Relaxed structures: C2/m CuAl(001) on C2/c Pd5B2(11-1)

4 cells of CuAl(001) on 2 of Pd5B2(11-1), with [010] along [112]; the film is strained by +4.0% and −4.8% in the plane and +0.9% along its normal. The learned potential PET-MAD placed the film on the substrate, for up to three pairs of terminations. DFT then relaxed up to 6 Å on each side of the interface, with the rest of the substrate held and the rest of the film rigid, and the same atoms of each slab alone.

The interface (60 Al, 32 B, 60 Cu and 80 Pd atoms), relaxed in r2SCAN+rVV10:
232
Lattice="-4.446 6.9812 0 -9.299 -6.9812 0 0 0 43.2" pbc="T T F"
Pd -11.782 -1.478 6.648
Pd -4.91 -1.478 6.648
Pd -9.152 -6.321 6.901
Pd -6.725 0.66 6.901
Pd -9.911 -3.451 7.121
Pd -7.484 3.53 7.121
B -5.671 -3.406 7.274
Pd -9.383 1.505 7.266
Pd -2.511 1.505 7.266
B -3.245 3.575 7.274
B -11.252 0.448 7.495
B -4.38 0.447 7.495
Pd -7.373 -4.503 7.748
Pd -4.946 2.478 7.748
Pd -7.29 -1.821 8.052
Pd -4.864 5.161 8.052
B -7.942 0.284 8.502
B -1.069 0.284 8.502
Pd -9.782 -0.914 8.559
Pd -2.909 -0.914 8.559
B -8.883 -3.004 8.828
B -6.456 3.977 8.828
Pd -11.78 -2.896 9.089
Pd -4.907 -2.896 9.089
Pd -12.298 -0.042 9.211
Pd -5.425 -0.042 9.211
Pd -9.712 -4.922 9.495
Pd -7.285 2.059 9.495
Pd -9.983 1.417 10.065
Pd -3.111 1.417 10.065
Pd -7.383 -3.453 10.369
Pd -4.957 3.529 10.369
Pd -7.9 -0.494 10.586
Pd -1.028 -0.494 10.586
B -10.8 -0.511 10.661
B -3.928 -0.511 10.661
Pd -9.838 -2.525 10.936
Pd -7.412 4.456 10.936
B -9.379 3.232 11.023
B -2.506 3.232 11.023
Pd -12.373 -1.678 11.511
Pd -5.501 -1.678 11.511
Pd -7.925 -5.877 11.68
Pd -5.498 1.104 11.68
Pd -10.423 -4.994 12.22
B -8.458 -3.836 12.17
Pd -7.996 1.987 12.22
B -6.032 3.145 12.17
Pd -9.957 -0.059 12.537
B -7.074 -0.068 12.515
Pd -3.085 -0.059 12.537
B -0.201 -0.068 12.515
Pd -6.054 -4.12 12.75
Pd -3.627 2.861 12.75
Pd -7.88 -2.005 13.074
Pd -5.454 4.976 13.074
Pd -10.606 -2.634 13.672
Pd -3.733 -2.634 13.672
Pd -12.432 -0.519 13.996
Pd -5.56 -0.519 13.996
Pd -8.529 -4.58 14.209
B -8.986 2.41 14.232
Pd -6.102 2.401 14.209
B -2.113 2.41 14.232
Pd -8.063 0.355 14.526
Pd -1.19 0.355 14.526
B -10.028 -0.803 14.576
B -3.155 -0.803 14.576
Pd -10.547 1.244 15.075
Pd -3.688 1.227 15.059
Pd -6.112 -2.974 15.29
Pd -3.705 3.998 15.272
B -6.667 -0.923 15.748
B -4.264 6.029 15.739
Pd -8.627 -2.102 15.797
Pd -6.219 4.881 15.805
B -7.642 -4.168 16.096
Pd -10.582 -4.149 16.122
B -5.299 2.853 16.098
Pd -8.171 2.827 16.159
Pd -11.127 -1.234 16.331
Pd -4.252 -1.229 16.378
Pd -8.491 -6.099 16.61
Pd -6.079 0.901 16.682
Pd -8.767 0.244 17.296
Pd -1.958 0.234 17.287
Pd -3.784 2.37 17.569
Pd -10.585 2.36 17.657
B -9.588 -1.676 17.814
Pd -6.76 -1.716 17.774
Pd -4.334 5.257 17.764
B -2.77 -1.617 17.95
Pd -8.656 -3.716 18.098
B -1.337 2.083 18.123
Pd -6.303 3.314 18.123
B -8.32 2.095 18.233
Pd -11.175 -2.873 18.621
Pd -4.33 -2.832 18.809
Pd -11.137 -0.136 18.843
Pd -4.374 -0.092 18.908
Pd -9.198 -6.179 19.21
B -4.977 1.964 19.218
B -7.286 -5.086 19.34
Pd -6.871 0.923 19.429
B -5.917 -1.397 19.596
B -12.767 -1.256 19.592
Pd -8.773 -1.256 19.776
Pd -1.883 -1.207 19.943
Pd -2.464 1.653 19.91
Pd -9.437 1.652 20.154
Pd -4.224 3.757 20.269
Pd -6.854 -3.25 20.419
Cu -9.548 -3.739 20.668
Cu -6.995 3.264 20.715
Cu -11.176 -1.847 20.961
Cu -4.325 -1.467 21.094
Cu -12.069 0.591 21.179
Cu -4.723 1.267 21.177
Cu -6.724 -0.69 21.384
Cu -0.725 0.973 21.569
Al -4.392 5.695 21.865
Al -7.811 1.347 22.145
Al -2.361 2.915 22.123
Al -2.662 -0.111 22.231
Al -8.769 -1.889 22.255
Al -10.486 1.774 22.427
Al -5.837 -2.574 22.59
Al -5.25 3.204 22.557
Al -8.701 -4.69 22.918
Al -7.683 4.202 22.912
Al -11.288 -0.796 23.093
Al -5.167 0.032 23.149
Cu -7.141 -0.881 24.042
Cu -9.303 0.134 24.047
Cu -1.298 0.996 24.038
Cu -3.681 1.794 23.959
Cu -3.503 4.42 24.001
Cu -5.796 5.307 23.998
Cu -7.178 -3.485 24.241
Cu -9.205 2.719 24.191
Al -11.17 -3.849 25.337
Al -8.908 -2.156 25.342
Al -3.054 -0.396 25.251
Al -11.097 1.296 25.331
Cu -8.909 -4.763 25.433
Al -5.355 -2.061 25.417
Al -13.391 -0.372 25.365
Al -7.546 1.391 25.414
Al -5.294 3.089 25.386
Cu -7.536 4.004 25.446
Cu -11.128 -1.252 25.468
Cu -5.318 0.481 25.508
Cu -7.194 -3.457 26.678
Cu -7.03 -0.768 26.734
Cu -9.417 0.033 26.678
Cu -1.269 0.977 26.734
Cu -3.656 1.779 26.678
Cu -9.253 2.723 26.734
Cu -3.492 4.468 26.734
Cu -5.879 5.269 26.678
Al -8.952 -4.754 28.014
Al -11.175 -1.263 28.014
Al -5.414 0.482 28.014
Al -7.637 3.973 28.014
Al -8.492 -1.853 28.221
Al -2.731 -0.108 28.221
Al -10.715 1.637 28.221
Al -4.954 3.382 28.221
Al -5.81 -2.448 28.432
Al -8.033 1.043 28.432
Al -2.272 2.788 28.432
Al -4.495 6.279 28.432
Cu -9.951 -2.943 29.706
Cu -4.19 -1.198 29.706
Cu -12.175 0.548 29.706
Cu -6.413 2.293 29.706
Cu -7.566 -3.743 29.767
Cu -9.789 -0.252 29.767
Cu -4.028 1.493 29.767
Cu -6.251 4.984 29.767
Al -9.377 -5.116 31.032
Al -11.6 -1.625 31.032
Al -5.839 0.12 31.032
Al -8.062 3.611 31.032
Cu -5.858 -2.459 31.052
Al -8.103 -1.548 31.075
Al -2.342 0.197 31.075
Cu -8.081 1.031 31.052
Al -10.326 1.943 31.075
Cu -2.32 2.777 31.052
Al -4.565 3.688 31.075
Cu -4.543 6.267 31.052
Cu -9.924 -2.926 32.348
Cu -4.162 -1.18 32.348
Cu -12.146 0.565 32.348
Cu -6.386 2.31 32.348
Cu -7.552 -3.717 32.354
Cu -9.775 -0.226 32.354
Cu -4.014 1.519 32.354
Cu -6.237 5.01 32.354
Al -5.932 -2.469 33.618
Al -8.155 1.022 33.618
Al -2.394 2.767 33.618
Al -4.617 6.258 33.618
Al -9.022 -4.817 33.843
Al -11.245 -1.326 33.843
Al -5.484 0.419 33.843
Al -7.707 3.91 33.843
Al -8.555 -1.886 34.086
Al -2.794 -0.141 34.086
Al -10.778 1.604 34.086
Al -5.017 3.35 34.086
Cu -10.35 -3.212 35.427
Cu -4.589 -1.467 35.427
Cu -6.917 -0.642 35.411
Cu -12.573 0.278 35.427
Cu -1.156 1.103 35.411
Cu -6.812 2.024 35.427
Cu -9.14 2.848 35.411
Cu -3.379 4.594 35.411
Al -6.435 -2.869 36.486
Al -8.658 0.622 36.486
Al -2.897 2.367 36.486
Al -5.12 5.858 36.486
Al -8.657 -4.483 36.615
Cu -8.651 -1.916 36.61
Al -10.88 -0.993 36.615
Cu -2.89 -0.171 36.61
Al -5.119 0.753 36.615
Cu -10.874 1.574 36.61
Cu -5.113 3.32 36.61
Al -7.342 4.243 36.615

The strained slab of C2/m CuAl(001) alone (60 Al and 60 Cu atoms), relaxed in r2SCAN+rVV10:
120
Lattice="-4.446 6.9812 0 -9.299 -6.9812 0 0 0 28.8" pbc="T T F"
Cu -10.053 -3.064 6.733
Cu -4.332 -1.102 6.738
Cu -6.68 -0.531 6.737
Cu -3.859 1.445 6.734
Cu -6.316 1.953 6.746
Cu -3.144 4.639 6.685
Cu -12.327 0.43 6.752
Cu -1.072 1.165 6.762
Al -5.788 -2.568 7.871
Al -8.395 -1.831 7.905
Al -8.127 1.035 7.899
Al -4.92 3.436 7.913
Al -4.547 6.17 7.947
Al -10.688 1.606 8
Al -2.654 -0.21 8.062
Al -2.269 2.793 8.079
Al -7.557 3.921 8.06
Al -8.805 -4.661 8.194
Al -11.025 -1.194 8.221
Al -5.338 0.471 8.476
Cu -7.167 -3.504 9.597
Cu -9.401 -0.032 9.622
Cu -1.223 0.959 9.638
Cu -9.215 2.711 9.572
Cu -3.473 4.438 9.641
Cu -5.904 5.154 9.608
Cu -7.036 -0.831 9.669
Cu -3.642 1.713 9.665
Cu -8.853 -4.778 10.91
Al -11.099 -3.865 10.949
Al -8.85 -2.207 10.882
Al -5.35 -2.137 10.918
Cu -11.086 -1.284 10.922
Al -3.089 -0.464 10.897
Al -13.331 -0.382 10.914
Al -11.057 1.306 10.887
Al -7.589 1.362 10.885
Al -5.327 3.032 10.889
Cu -7.562 3.937 10.914
Cu -5.336 0.456 10.984
Cu -7.171 -3.495 12.188
Cu -7.007 -0.806 12.245
Cu -9.394 -0.005 12.188
Cu -1.246 0.939 12.245
Cu -3.633 1.741 12.188
Cu -9.23 2.684 12.245
Cu -3.469 4.43 12.245
Cu -5.856 5.231 12.188
Al -8.929 -4.792 13.525
Al -11.152 -1.301 13.525
Al -5.391 0.444 13.525
Al -7.614 3.935 13.525
Al -8.469 -1.892 13.731
Al -2.708 -0.146 13.731
Al -10.692 1.599 13.731
Al -4.931 3.344 13.731
Al -5.787 -2.486 13.943
Al -8.01 1.005 13.943
Al -2.249 2.75 13.943
Al -4.472 6.241 13.943
Cu -9.928 -2.981 15.217
Cu -4.167 -1.236 15.217
Cu -12.152 0.509 15.217
Cu -6.39 2.255 15.217
Cu -7.543 -3.781 15.278
Cu -9.765 -0.29 15.278
Cu -4.005 1.455 15.278
Cu -6.228 4.946 15.278
Al -9.354 -5.154 16.542
Al -11.577 -1.663 16.542
Al -5.816 0.082 16.542
Al -8.039 3.573 16.542
Cu -5.835 -2.498 16.563
Al -8.08 -1.586 16.585
Al -2.319 0.159 16.585
Cu -8.058 0.993 16.563
Al -10.303 1.905 16.585
Cu -2.296 2.738 16.563
Al -4.542 3.65 16.585
Cu -4.52 6.229 16.563
Cu -7.529 -3.755 17.865
Cu -9.9 -2.964 17.859
Cu -4.139 -1.218 17.859
Cu -9.752 -0.264 17.865
Cu -12.124 0.527 17.859
Cu -3.991 1.481 17.865
Cu -6.363 2.272 17.859
Cu -6.214 4.971 17.865
Al -5.909 -2.507 19.128
Al -8.132 0.984 19.128
Al -2.371 2.729 19.128
Al -4.594 6.22 19.128
Al -8.999 -4.855 19.353
Al -11.222 -1.365 19.353
Al -5.461 0.381 19.353
Al -7.684 3.871 19.353
Al -8.532 -1.924 19.596
Al -2.771 -0.179 19.596
Al -10.755 1.566 19.596
Al -4.994 3.311 19.596
Cu -10.327 -3.251 20.937
Cu -4.566 -1.505 20.937
Cu -6.894 -0.68 20.922
Cu -12.55 0.24 20.937
Cu -1.133 1.065 20.922
Cu -6.789 1.985 20.937
Cu -9.117 2.81 20.922
Cu -3.356 4.555 20.922
Al -6.412 -2.907 21.996
Al -8.635 0.584 21.996
Al -2.874 2.329 21.996
Al -5.097 5.819 21.996
Al -8.634 -4.521 22.125
Cu -8.628 -1.954 22.12
Al -10.857 -1.031 22.125
Cu -2.867 -0.209 22.12
Al -5.096 0.714 22.125
Cu -10.851 1.536 22.12
Cu -5.09 3.281 22.12
Al -7.319 4.205 22.125

The interface (60 Al, 32 B, 60 Cu and 80 Pd atoms), relaxed in r2SCAN+rVV10:
232
Lattice="-4.446 6.9812 0 -9.299 -6.9812 0 0 0 44.8" pbc="T T F"
Pd -11.782 -1.478 7.282
Pd -4.91 -1.478 7.282
Pd -9.152 -6.321 7.535
Pd -6.725 0.66 7.535
Pd -9.911 -3.451 7.755
Pd -7.484 3.53 7.755
B -5.671 -3.406 7.908
Pd -9.383 1.505 7.9
Pd -2.511 1.505 7.9
B -3.245 3.575 7.908
B -11.252 0.448 8.129
B -4.38 0.447 8.129
Pd -7.373 -4.503 8.382
Pd -4.946 2.478 8.382
Pd -7.29 -1.821 8.686
Pd -4.864 5.161 8.686
B -7.942 0.284 9.136
B -1.069 0.284 9.136
Pd -9.782 -0.914 9.193
Pd -2.909 -0.914 9.193
B -8.883 -3.004 9.462
B -6.456 3.977 9.462
Pd -11.78 -2.896 9.723
Pd -4.907 -2.896 9.723
Pd -12.298 -0.042 9.845
Pd -5.425 -0.042 9.845
Pd -9.712 -4.922 10.129
Pd -7.285 2.059 10.129
Pd -9.983 1.417 10.699
Pd -3.111 1.417 10.699
Pd -7.383 -3.453 11.003
Pd -4.957 3.529 11.003
Pd -7.9 -0.494 11.22
Pd -1.028 -0.494 11.22
B -10.8 -0.511 11.295
B -3.928 -0.511 11.295
Pd -9.838 -2.525 11.57
Pd -7.412 4.456 11.57
B -9.379 3.232 11.657
B -2.506 3.232 11.657
Pd -12.373 -1.678 12.145
Pd -5.501 -1.678 12.145
Pd -7.925 -5.877 12.314
Pd -5.498 1.104 12.314
B -8.458 -3.836 12.804
B -6.032 3.145 12.804
Pd -10.423 -4.994 12.854
Pd -7.996 1.987 12.854
B -7.074 -0.068 13.149
B -0.201 -0.068 13.149
Pd -9.957 -0.059 13.171
Pd -3.085 -0.059 13.171
Pd -6.054 -4.12 13.384
Pd -3.627 2.861 13.384
Pd -7.88 -2.005 13.708
Pd -5.454 4.976 13.708
Pd -10.606 -2.634 14.306
Pd -3.733 -2.634 14.306
Pd -12.432 -0.519 14.63
Pd -5.56 -0.519 14.63
Pd -8.529 -4.58 14.843
Pd -6.102 2.401 14.843
B -8.986 2.41 14.866
B -2.113 2.41 14.866
B -10.028 -0.803 15.21
B -3.155 -0.803 15.21
Pd -8.063 0.355 15.16
Pd -1.19 0.355 15.16
Pd -3.689 1.203 15.666
Pd -10.558 1.263 15.752
Pd -3.704 3.986 15.884
Pd -6.081 -2.956 15.951
B -4.264 6.003 16.331
Pd -8.611 -2.055 16.362
B -6.665 -0.938 16.364
Pd -6.218 4.932 16.44
B -7.584 -4.218 16.709
B -5.349 2.888 16.688
Pd -10.591 -4.164 16.763
Pd -8.174 2.829 16.774
Pd -11.106 -1.205 17.01
Pd -4.223 -1.2 17.134
Pd -8.491 -6.162 17.328
Pd -6.106 0.89 17.255
Pd -8.891 0.281 17.983
Pd -1.816 0.232 18.065
Pd -3.823 2.285 18.158
Pd -6.043 -4.495 18.367
B -9.472 -1.674 18.367
Pd -6.804 -1.603 18.422
Pd -4.268 5.097 18.39
Pd -8.577 -3.64 18.553
B -2.764 -1.649 18.631
B -1.793 2.259 18.733
Pd -6.345 3.279 18.675
B -8.322 2.145 18.87
B -4.418 6.89 19.226
Pd -11.11 -2.731 19.269
Pd -11.661 0.083 19.717
Pd -4.128 -0.112 19.765
B -4.988 1.921 19.798
Pd -4.103 -2.849 19.908
B -7.34 -4.815 19.961
Pd -6.756 0.786 19.973
B -5.796 -1.257 20.135
Pd -9.649 -5.314 20.229
Pd -9.008 -1.556 20.506
Pd -1.526 -0.846 20.623
Pd -9.374 1.432 20.728
Pd -2.984 2.256 20.739
Pd -6.679 -3.08 20.891
Al -3.534 5.084 21.018
Pd -5.329 3.488 21.182
Al -10.669 -0.467 22.018
Al -8.579 -4.005 22.125
Cu -10.833 -3.073 22.073
Cu -5.058 -1.36 22.122
Al -7.407 -0.511 22.067
Al -4.954 1.131 22.061
Cu -12.977 0.299 22.174
Al -7.275 4.613 22.195
Cu -7.26 2.019 22.295
Al -1.529 1.128 22.399
Al -9.421 3.091 22.518
Cu -5.33 5.793 23.259
Cu -9.174 -1.871 23.4
Cu -11.359 1.632 23.443
Cu -3.272 2.575 23.401
Cu -6.807 -2.627 23.492
Cu -3.373 -0.198 23.469
Cu -9.002 0.783 23.472
Cu -5.682 3.256 23.688
Al -10.896 -3.208 24.652
Al -5.118 -1.524 24.723
Al -13.187 0.243 24.663
Al -7.437 1.979 24.827
Al -8.257 -3.784 24.928
Al -10.484 -0.325 24.912
Al -4.726 1.385 24.906
Al -6.823 5.008 24.982
Al -7.753 -0.851 25.12
Al -4.145 4.375 25.112
Al -2.037 0.956 25.155
Al -10.019 2.643 25.223
Cu -9.691 -4.88 26.42
Cu -11.908 -1.372 26.444
Cu -3.748 -0.428 26.422
Cu -11.767 1.294 26.425
Cu -5.961 3.061 26.426
Cu -8.35 3.863 26.441
Cu -9.531 -2.181 26.45
Cu -6.146 0.335 26.454
Al -11.357 -3.561 27.726
Al -5.596 -1.816 27.726
Cu -7.838 -0.905 27.746
Al -13.58 -0.07 27.726
Cu -2.077 0.841 27.746
Al -7.819 1.675 27.726
Cu -10.061 2.586 27.746
Cu -4.3 4.331 27.746
Al -7.86 -3.484 27.768
Al -10.083 0.007 27.768
Al -4.322 1.752 27.768
Al -6.545 5.243 27.768
Cu -9.671 -4.855 29.032
Cu -11.894 -1.365 29.032
Cu -6.133 0.381 29.032
Cu -8.356 3.871 29.032
Cu -9.507 -2.166 29.089
Cu -3.746 -0.421 29.089
Cu -11.73 1.325 29.089
Cu -5.969 3.07 29.089
Al -7.891 -0.916 30.369
Al -2.13 0.83 30.369
Al -10.114 2.575 30.369
Al -4.353 4.32 30.369
Al -10.969 -3.251 30.576
Al -5.208 -1.506 30.576
Al -13.192 0.239 30.576
Al -7.431 1.984 30.576
Al -8.287 -3.846 30.787
Al -10.51 -0.355 30.787
Al -4.749 1.39 30.787
Al -6.972 4.881 30.787
Cu -10.042 -5.141 32.122
Cu -6.667 -2.595 32.061
Cu -12.266 -1.65 32.122
Cu -6.504 0.095 32.122
Cu -8.89 0.895 32.061
Cu -3.129 2.64 32.061
Cu -8.728 3.586 32.122
Cu -5.352 6.131 32.061
Cu -8.346 -3.849 33.39
Al -10.589 -2.946 33.424
Al -8.332 -1.274 33.388
Al -4.827 -1.201 33.424
Cu -10.569 -0.358 33.39
Al -12.812 0.544 33.424
Al -2.571 0.472 33.388
Cu -4.808 1.387 33.39
Al -10.555 2.217 33.388
Al -7.051 2.289 33.424
Al -4.794 3.962 33.388
Cu -7.031 4.878 33.39
Cu -10.048 -5.121 34.651
Cu -6.671 -2.592 34.684
Cu -12.271 -1.63 34.651
Cu -6.51 0.115 34.651
Cu -8.894 0.899 34.684
Cu -3.133 2.644 34.684
Cu -8.733 3.605 34.651
Cu -5.356 6.135 34.684
Al -8.415 -3.951 36.024
Al -10.638 -0.461 36.024
Al -4.877 1.285 36.024
Al -7.1 4.775 36.024
Al -10.988 -3.292 36.368
Al -5.227 -1.547 36.368
Al -7.786 -0.835 36.378
Al -13.211 0.198 36.368
Al -2.025 0.91 36.378
Al -7.45 1.943 36.368
Al -10.008 2.656 36.378
Al -4.247 4.401 36.378
Cu -9.384 -2.028 37.541
Cu -3.623 -0.283 37.541
Cu -11.607 1.463 37.541
Cu -5.846 3.208 37.541
Cu -6.995 -2.82 37.572
Cu -9.218 0.671 37.572
Cu -3.457 2.416 37.572
Cu -5.68 5.907 37.572

The strained slab of C2/m CuAl(001) alone (60 Al and 60 Cu atoms), relaxed in r2SCAN+rVV10:
120
Lattice="-4.446 6.9812 0 -9.299 -6.9812 0 0 0 28.8" pbc="T T F"
Al -8.597 -4.124 6.739
Cu -10.818 -3.185 6.725
Cu -5.057 -1.44 6.725
Al -10.82 -0.633 6.738
Cu -13.041 0.305 6.725
Al -5.058 1.112 6.738
Cu -7.28 2.051 6.725
Al -7.282 4.603 6.739
Al -7.257 -0.479 6.89
Al -1.496 1.266 6.889
Al -9.48 3.011 6.89
Al -3.719 4.757 6.891
Cu -6.789 -2.718 7.91
Cu -9.126 -1.906 7.883
Cu -3.366 -0.161 7.884
Cu -9.012 0.773 7.909
Cu -11.35 1.584 7.886
Cu -3.251 2.518 7.909
Cu -5.589 3.329 7.885
Cu -5.475 6.009 7.909
Al -10.914 -3.241 9.236
Al -5.153 -1.496 9.236
Al -13.137 0.248 9.237
Al -7.376 1.994 9.236
Al -8.225 -3.801 9.468
Al -10.447 -0.311 9.468
Al -4.687 1.434 9.467
Al -6.909 4.926 9.468
Al -7.771 -0.909 9.697
Al -2.01 0.838 9.697
Al -9.994 2.583 9.697
Al -4.233 4.327 9.698
Cu -9.695 -4.895 10.964
Cu -9.537 -2.202 10.97
Cu -11.918 -1.405 10.963
Cu -3.776 -0.457 10.97
Cu -6.157 0.341 10.964
Cu -11.76 1.288 10.969
Cu -5.999 3.033 10.97
Cu -8.38 3.831 10.964
Al -11.369 -3.571 12.252
Al -7.872 -3.494 12.295
Al -5.608 -1.825 12.252
Cu -7.849 -0.914 12.272
Al -13.592 -0.08 12.252
Al -10.095 -0.003 12.295
Cu -2.088 0.831 12.272
Al -7.831 1.665 12.252
Al -4.334 1.742 12.295
Cu -10.072 2.576 12.272
Cu -4.311 4.322 12.272
Al -6.557 5.233 12.295
Cu -9.682 -4.865 13.559
Cu -9.519 -2.176 13.615
Cu -11.905 -1.374 13.559
Cu -3.758 -0.43 13.615
Cu -6.144 0.371 13.559
Cu -11.742 1.315 13.615
Cu -5.981 3.06 13.615
Cu -8.367 3.861 13.559
Al -7.903 -0.926 14.895
Al -2.142 0.82 14.895
Al -10.126 2.565 14.895
Al -4.365 4.31 14.895
Al -10.981 -3.261 15.102
Al -5.22 -1.516 15.102
Al -13.204 0.229 15.102
Al -7.443 1.975 15.102
Al -8.299 -3.856 15.313
Al -10.522 -0.365 15.313
Al -4.761 1.38 15.313
Al -6.984 4.871 15.313
Cu -10.054 -5.151 16.648
Cu -6.679 -2.605 16.587
Cu -12.277 -1.66 16.648
Cu -6.516 0.085 16.648
Cu -8.902 0.885 16.587
Cu -3.141 2.631 16.587
Cu -8.739 3.576 16.648
Cu -5.364 6.121 16.587
Cu -8.358 -3.858 17.917
Al -8.344 -1.284 17.915
Cu -10.581 -0.368 17.917
Al -2.583 0.462 17.915
Cu -4.82 1.377 17.917
Al -10.567 2.207 17.915
Al -4.806 3.952 17.915
Cu -7.043 4.868 17.917
Al -10.6 -2.956 17.951
Al -4.839 -1.211 17.951
Al -12.823 0.534 17.951
Al -7.062 2.28 17.951
Cu -10.06 -5.131 19.178
Cu -6.683 -2.602 19.21
Cu -12.283 -1.64 19.178
Cu -6.522 0.105 19.178
Cu -8.905 0.889 19.21
Cu -3.144 2.634 19.21
Cu -8.745 3.595 19.178
Cu -5.368 6.125 19.21
Al -8.427 -3.961 20.55
Al -10.65 -0.471 20.55
Al -4.889 1.275 20.55
Al -7.112 4.765 20.55
Al -11 -3.302 20.895
Al -5.239 -1.557 20.895
Al -7.797 -0.845 20.904
Al -13.223 0.188 20.895
Al -2.036 0.9 20.904
Al -7.462 1.934 20.895
Al -10.02 2.646 20.904
Al -4.259 4.391 20.904
Cu -7.006 -2.83 22.099
Cu -9.396 -2.038 22.068
Cu -3.635 -0.293 22.068
Cu -9.229 0.661 22.099
Cu -11.619 1.453 22.068
Cu -3.468 2.406 22.099
Cu -5.858 3.198 22.068
Cu -5.691 5.897 22.099
